Relaxed structures: Fm-3m Au(111) on R-3m Bi(01-12)

6 cells of Au(111) on 2 of Bi(01-12), with [1-21] along [01-1-1]; the film is strained by +3.7% and −4.9% in the plane and +0.8% along its normal. The learned potential PET-MAD placed the film on the substrate, for up to three pairs of terminations. DFT then relaxed up to 6 Å on each side of the interface, with the rest of the substrate held and the rest of the film rigid, and the same atoms of each slab alone.

The interface (Au30Bi16), relaxed in r2SCAN+rVV10:
46
Lattice="0 4.7916 0 -9.0474 0 0 0 0 35.84" pbc="T T F"
Bi -4.533 3.027 6.935
Bi -0.009 3.027 6.935
Bi -6.794 0.256 6.998
Bi -2.271 0.256 6.998
Bi -6.793 0.551 10.049
Bi -2.27 0.551 10.049
Bi -4.531 2.61 10.012
Bi -0.007 2.61 10.012
Bi -2.261 0.176 13.337
Bi -9.037 2.938 13.303
Bi -4.532 2.938 13.304
Bi -6.783 0.187 13.359
Bi -2.257 0.506 16.53
Bi -4.5 2.595 16.541
Bi -0.016 2.594 16.538
Bi -6.783 0.493 16.61
Au -3.789 3.879 19.233
Au -0.784 3.882 19.229
Au -8.325 1.538 19.261
Au -5.297 1.534 19.257
Au -2.286 1.458 19.308
Au -6.812 3.95 19.286
Au -6.809 2.165 21.67
Au -3.796 2.157 21.678
Au -0.778 2.158 21.679
Au -2.287 4.543 21.67
Au -8.327 4.562 21.669
Au -5.294 4.562 21.669
Au -6.81 0.421 24.058
Au -3.794 0.421 24.058
Au -0.779 0.421 24.058
Au -8.318 2.817 24.058
Au -5.302 2.817 24.058
Au -2.287 2.817 24.058
Au -8.318 1.212 26.448
Au -5.303 1.212 26.448
Au -2.287 1.212 26.448
Au -6.811 3.608 26.448
Au -3.795 3.608 26.448
Au -0.779 3.608 26.448
Au -6.81 1.988 28.901
Au -3.794 1.988 28.901
Au -0.779 1.988 28.901
Au -8.318 4.384 28.901
Au -5.302 4.384 28.901
Au -2.287 4.384 28.901

The strained slab of Fm-3m Au(111) alone (Au30), relaxed in r2SCAN+rVV10:
30
Lattice="0 4.7916 0 -9.0474 0 0 0 0 23.04" pbc="T T F"
Au -8.315 1.561 6.748
Au -5.298 1.561 6.747
Au -2.283 1.561 6.747
Au -6.806 3.957 6.748
Au -3.791 3.957 6.747
Au -0.776 3.957 6.748
Au -6.806 2.253 9.151
Au -3.79 2.253 9.151
Au -0.775 2.253 9.151
Au -8.314 4.649 9.151
Au -5.298 4.649 9.151
Au -2.283 4.649 9.151
Au -6.805 0.54 11.521
Au -3.789 0.54 11.521
Au -0.773 0.54 11.521
Au -8.313 2.936 11.521
Au -5.297 2.936 11.521
Au -2.281 2.936 11.521
Au -8.313 1.331 13.912
Au -5.297 1.331 13.912
Au -2.282 1.331 13.912
Au -6.805 3.727 13.912
Au -3.789 3.727 13.912
Au -0.774 3.727 13.912
Au -6.805 2.108 16.365
Au -3.789 2.108 16.365
Au -0.773 2.108 16.365
Au -8.313 4.503 16.365
Au -5.297 4.503 16.365
Au -2.281 4.503 16.365
